Relaxed structures from a DFT study of Al(CH3CH(CH2)CH3)Cl2 adsorbed on Al/Ir-terminated IrAl(110)

They can include metastable forms and reference structures, such as a clean host or a free molecule. Learned potentials proposed many of the starting structures, and made any amorphous part.

A slab (Al33C4Cl2H9Ir32), relaxed in rev-vdW-DF2 with the first 32 atoms held:
80
Lattice="10.4141 0 0 -3.4714 9.8185 0 0 0 25" pbc="T T F"
Ir 0.868 1.227 6
Al 3.471 1.227 6
Ir 6.075 1.227 6
Al 8.678 1.227 6
Al 0 3.682 6
Ir 2.603 3.682 6
Al 5.207 3.682 6
Ir 7.81 3.682 6
Ir -0.868 6.136 6
Al 1.736 6.136 6
Ir 4.339 6.136 6
Al 6.943 6.136 6
Al -1.736 8.591 6
Ir 0.868 8.591 6
Al 3.471 8.591 6
Ir 6.075 8.591 6
Al 0 0 8.126
Ir 2.603 0 8.126
Al 5.207 0 8.126
Ir 7.81 0 8.126
Ir -0.868 2.455 8.126
Al 1.736 2.455 8.126
Ir 4.339 2.455 8.126
Al 6.943 2.455 8.126
Al -1.736 4.909 8.126
Ir 0.868 4.909 8.126
Al 3.471 4.909 8.126
Ir 6.075 4.909 8.126
Ir -2.603 7.364 8.126
Al 0 7.364 8.126
Ir 2.603 7.364 8.126
Al 5.207 7.364 8.126
Ir 0.88 1.204 10.211
Ir 6.05 1.25 10.197
Ir 2.6 3.687 10.204
Ir 7.806 3.687 10.199
Ir -0.842 6.121 10.221
Ir 4.341 6.148 10.195
Ir 0.836 8.609 10.227
Ir 6.078 8.587 10.193
Al 3.464 1.219 10.284
Al 8.657 1.212 10.252
Al -0.007 3.674 10.274
Al 5.22 3.706 10.261
Al 1.736 6.144 10.293
Al 6.949 6.139 10.273
Al -1.74 8.578 10.312
Al 3.466 8.606 10.268
Ir 9.497 2.407 12.245
Ir 7.803 0.002 12.281
Ir 4.319 2.48 12.31
Ir 0.794 4.924 12.329
Ir 6.082 4.926 12.291
Ir 7.782 7.338 12.295
Ir 2.616 7.395 12.281
Ir 2.615 0.014 12.386
Al 1.689 2.466 12.369
Al 3.491 4.948 12.401
Al 5.25 0.042 12.497
Al 6.903 2.438 12.538
Al 8.643 4.886 12.52
Al -0.012 7.366 12.504
Al 6.903 9.777 12.499
Al 5.203 7.388 12.559
Al 3.657 2.501 14.643
Cl 1.521 3.839 14.639
H 5.745 4.509 14.83
Cl 2.637 0.448 14.949
H 3.646 5.657 15.599
C 5.461 4.461 15.915
H 5.104 6.613 15.955
C 4.716 3.14 16.18
C 4.575 5.675 16.192
H 5.44 2.322 16.363
H 7.441 3.706 16.447
H 7.31 5.484 16.459
C 6.776 4.549 16.694
H 4.097 3.218 17.091
H 4.286 5.709 17.255
H 6.59 4.525 17.78

A slab (Al33C4Cl2H9Ir32), relaxed in rev-vdW-DF2 with the first 32 atoms held:
80
Lattice="10.4141 0 0 -3.4714 9.8185 0 0 0 25" pbc="T T F"
Ir 0.868 1.227 6
Al 3.471 1.227 6
Ir 6.075 1.227 6
Al 8.678 1.227 6
Al 0 3.682 6
Ir 2.603 3.682 6
Al 5.207 3.682 6
Ir 7.81 3.682 6
Ir -0.868 6.136 6
Al 1.736 6.136 6
Ir 4.339 6.136 6
Al 6.943 6.136 6
Al -1.736 8.591 6
Ir 0.868 8.591 6
Al 3.471 8.591 6
Ir 6.075 8.591 6
Al 0 0 8.126
Ir 2.603 0 8.126
Al 5.207 0 8.126
Ir 7.81 0 8.126
Ir -0.868 2.455 8.126
Al 1.736 2.455 8.126
Ir 4.339 2.455 8.126
Al 6.943 2.455 8.126
Al -1.736 4.909 8.126
Ir 0.868 4.909 8.126
Al 3.471 4.909 8.126
Ir 6.075 4.909 8.126
Ir -2.603 7.364 8.126
Al 0 7.364 8.126
Ir 2.603 7.364 8.126
Al 5.207 7.364 8.126
Ir 0.876 1.222 10.201
Ir 6.071 1.233 10.197
Ir 2.607 3.686 10.203
Ir 7.799 3.686 10.189
Ir 4.341 6.132 10.199
Ir -0.888 6.152 10.217
Ir 0.852 8.607 10.191
Ir 6.096 8.574 10.224
Al 3.479 1.248 10.263
Al 8.685 1.218 10.275
Al 0.002 3.684 10.253
Al 5.203 3.682 10.271
Al 1.736 6.142 10.274
Al 6.935 6.136 10.304
Al -1.751 8.591 10.294
Al 3.469 8.585 10.258
Ir 2.585 0.008 12.317
Ir -0.87 2.481 12.251
Ir 4.336 2.46 12.292
Ir 0.839 4.915 12.268
Ir 6.047 4.882 12.289
Ir 2.61 7.376 12.274
Ir 4.31 9.802 12.263
Ir 7.762 7.42 12.366
Al 6.944 2.439 12.502
Al 1.722 2.455 12.489
Al 3.44 4.92 12.526
Al 8.652 4.899 12.453
Al 0.047 7.386 12.457
Al 5.184 7.356 12.52
Al 1.704 9.803 12.51
Al 10.358 0.073 12.731
H 4.192 1.88 14.743
Al -1.283 9.501 14.716
Cl -1.854 7.233 14.825
Cl 0.034 0.337 15.178
H 1.994 2.639 15.668
C 3.99 1.739 15.843
H 3.294 3.8 16.028
H 0.865 9.412 16.028
C 3.49 0.305 16.07
H 6.096 1.297 16.222
C 2.936 2.777 16.226
H 5.683 3.029 16.326
C 5.322 2.011 16.546
H 3.051 0.215 17.081
H 2.691 2.704 17.299
H 5.214 1.915 17.639

A slab (Al33C4Cl2H9Ir32), relaxed in rev-vdW-DF2 with the first 32 atoms held:
80
Lattice="10.4141 0 0 -3.4714 9.8185 0 0 0 25" pbc="T T F"
Ir 0.868 1.227 6
Al 3.471 1.227 6
Ir 6.075 1.227 6
Al 8.678 1.227 6
Al 0 3.682 6
Ir 2.603 3.682 6
Al 5.207 3.682 6
Ir 7.81 3.682 6
Ir -0.868 6.136 6
Al 1.736 6.136 6
Ir 4.339 6.136 6
Al 6.943 6.136 6
Al -1.736 8.591 6
Ir 0.868 8.591 6
Al 3.471 8.591 6
Ir 6.075 8.591 6
Al 0 0 8.126
Ir 2.603 0 8.126
Al 5.207 0 8.126
Ir 7.81 0 8.126
Ir -0.868 2.455 8.126
Al 1.736 2.455 8.126
Ir 4.339 2.455 8.126
Al 6.943 2.455 8.126
Al -1.736 4.909 8.126
Ir 0.868 4.909 8.126
Al 3.471 4.909 8.126
Ir 6.075 4.909 8.126
Ir -2.603 7.364 8.126
Al 0 7.364 8.126
Ir 2.603 7.364 8.126
Al 5.207 7.364 8.126
Ir 0.891 1.213 10.215
Ir 6.063 1.237 10.208
Ir 2.627 3.671 10.195
Ir 7.814 3.684 10.202
Ir -0.871 6.135 10.196
Ir 4.345 6.134 10.195
Ir 0.844 8.608 10.223
Ir 6.081 8.583 10.187
Al 3.481 1.218 10.305
Al 8.68 1.232 10.252
Al 0.005 3.682 10.274
Al 5.22 3.691 10.275
Al 1.731 6.131 10.255
Al 6.944 6.132 10.261
Al -1.735 8.582 10.297
Al 3.459 8.596 10.275
Ir 7.838 0.012 12.248
Ir -0.853 2.428 12.269
Ir 0.879 4.919 12.272
Ir 6.092 4.92 12.281
Ir 2.598 7.325 12.258
Ir 7.79 7.323 12.278
Ir 4.345 2.437 12.357
Ir -0.804 9.779 12.36
Al 1.739 2.504 12.457
Al 6.944 2.452 12.499
Al -1.711 4.882 12.533
Al 3.475 4.874 12.517
Al -0.003 7.333 12.51
Al 5.191 7.365 12.496
Al 6.942 9.79 12.451
Al 1.82 9.786 12.73
Cl 2.201 0.524 14.793
Al 4.122 1.903 14.755
H 5.481 4.887 14.97
Cl 5.503 0.073 15.137
H 6.793 2.881 15.841
C 5.196 5.134 16.012
H 4.223 5.651 15.978
C 3.996 2.931 16.438
H 3.044 3.494 16.395
H 5.948 5.844 16.389
C 6.498 3.163 16.868
C 5.139 3.869 16.869
H 3.848 2.149 17.208
H 7.287 3.819 17.266
H 6.48 2.243 17.471
H 4.934 4.188 17.91

A slab (Al33C4Cl2H9Ir32), relaxed in rev-vdW-DF2 with the first 32 atoms held:
80
Lattice="10.4141 0 0 -3.4714 9.8185 0 0 0 25" pbc="T T F"
Ir 0.868 1.227 6
Al 3.471 1.227 6
Ir 6.075 1.227 6
Al 8.678 1.227 6
Al 0 3.682 6
Ir 2.603 3.682 6
Al 5.207 3.682 6
Ir 7.81 3.682 6
Ir -0.868 6.136 6
Al 1.736 6.136 6
Ir 4.339 6.136 6
Al 6.943 6.136 6
Al -1.736 8.591 6
Ir 0.868 8.591 6
Al 3.471 8.591 6
Ir 6.075 8.591 6
Al 0 0 8.126
Ir 2.603 0 8.126
Al 5.207 0 8.126
Ir 7.81 0 8.126
Ir -0.868 2.455 8.126
Al 1.736 2.455 8.126
Ir 4.339 2.455 8.126
Al 6.943 2.455 8.126
Al -1.736 4.909 8.126
Ir 0.868 4.909 8.126
Al 3.471 4.909 8.126
Ir 6.075 4.909 8.126
Ir -2.603 7.364 8.126
Al 0 7.364 8.126
Ir 2.603 7.364 8.126
Al 5.207 7.364 8.126
Ir 0.847 1.241 10.216
Ir 6.083 1.221 10.202
Ir 2.596 3.691 10.189
Ir 7.835 3.667 10.224
Ir -0.863 6.136 10.199
Ir 4.334 6.138 10.197
Ir 0.865 8.587 10.203
Ir 6.055 8.6 10.191
Al 3.47 1.224 10.253
Al 8.673 1.242 10.295
Al -0.001 3.69 10.303
Al 5.219 3.678 10.276
Al 1.735 6.14 10.27
Al 6.948 6.14 10.259
Al -1.74 8.589 10.274
Al 3.455 8.578 10.263
Ir 2.59 0.025 12.268
Ir 7.799 0.015 12.319
Ir 4.314 2.447 12.251
Ir 0.886 4.945 12.288
Ir 6.081 4.941 12.263
Ir 2.598 7.364 12.29
Ir 7.802 7.353 12.274
Ir 9.479 2.483 12.365
Al 5.204 0.01 12.492
Al 1.737 2.482 12.452
Al -1.735 4.934 12.519
Al 3.488 4.913 12.502
Al -0.019 7.39 12.528
Al 5.211 7.397 12.508
Al 6.939 9.766 12.454
Al 6.856 2.481 12.733
Al 7.993 0.501 14.716
Cl -0.486 1.815 14.822
H 3.178 7.669 14.777
Cl 6.638 2.3 15.179
H 1.702 9.456 15.717
C 3.253 7.91 15.873
H 5.384 8.354 16.027
H 1.082 7.831 16.091
C 4.418 8.891 16.08
H 4.425 6.105 16.245
C 1.914 8.529 16.275
H 2.662 5.87 16.378
C 3.486 6.573 16.581
H 4.361 9.34 17.088
H 1.913 8.786 17.347
H 3.554 6.715 17.672

A slab (Al33C4Cl2H9Ir32), relaxed in rev-vdW-DF2 with the first 32 atoms held:
80
Lattice="10.4141 0 0 -3.4714 9.8185 0 0 0 25" pbc="T T F"
Ir 0.868 1.227 6
Al 3.471 1.227 6
Ir 6.075 1.227 6
Al 8.678 1.227 6
Al 0 3.682 6
Ir 2.603 3.682 6
Al 5.207 3.682 6
Ir 7.81 3.682 6
Ir -0.868 6.136 6
Al 1.736 6.136 6
Ir 4.339 6.136 6
Al 6.943 6.136 6
Al -1.736 8.591 6
Ir 0.868 8.591 6
Al 3.471 8.591 6
Ir 6.075 8.591 6
Al 0 0 8.126
Ir 2.603 0 8.126
Al 5.207 0 8.126
Ir 7.81 0 8.126
Ir -0.868 2.455 8.126
Al 1.736 2.455 8.126
Ir 4.339 2.455 8.126
Al 6.943 2.455 8.126
Al -1.736 4.909 8.126
Ir 0.868 4.909 8.126
Al 3.471 4.909 8.126
Ir 6.075 4.909 8.126
Ir -2.603 7.364 8.126
Al 0 7.364 8.126
Ir 2.603 7.364 8.126
Al 5.207 7.364 8.126
Ir 0.842 1.231 10.21
Ir 6.051 1.247 10.221
Ir 2.609 3.681 10.204
Ir 7.837 3.658 10.227
Ir -0.839 6.121 10.197
Ir 4.349 6.142 10.195
Ir 0.874 8.589 10.199
Ir 6.07 8.593 10.193
Al 3.466 1.219 10.274
Al 8.667 1.218 10.311
Al -0.005 3.672 10.284
Al 5.213 3.685 10.294
Al 6.958 6.136 10.268
Al 1.754 6.157 10.261
Al -1.743 8.566 10.252
Al 3.471 8.598 10.273
Ir -0.897 9.757 12.246
Ir 4.377 2.391 12.33
Ir 0.897 4.899 12.31
Ir 6.1 4.932 12.282
Ir -2.599 7.358 12.281
Ir 2.617 7.377 12.291
Ir 4.324 9.783 12.295
Al 1.762 2.414 12.368
Ir -0.859 2.47 12.386
Al 3.5 4.941 12.402
Al 6.948 2.445 12.504
Al -1.711 4.964 12.497
Al -0.003 7.321 12.537
Al 1.725 9.778 12.521
Al 6.916 9.767 12.498
Al 5.231 7.368 12.56
Cl 3.115 2.726 14.641
Al 1.137 4.281 14.642
H 2.312 6.925 14.829
Cl -0.453 2.629 14.946
H 4.098 5.346 15.621
C 2.354 6.647 15.916
H 4.498 7.044 15.971
C 1.365 5.497 16.177
C 3.795 6.229 16.206
H 0.348 5.899 16.351
H 0.965 8.255 16.426
H 2.681 8.737 16.451
C 1.982 7.918 16.684
H 1.642 4.944 17.092
H 3.917 5.975 17.272
H 2.012 7.741 17.772
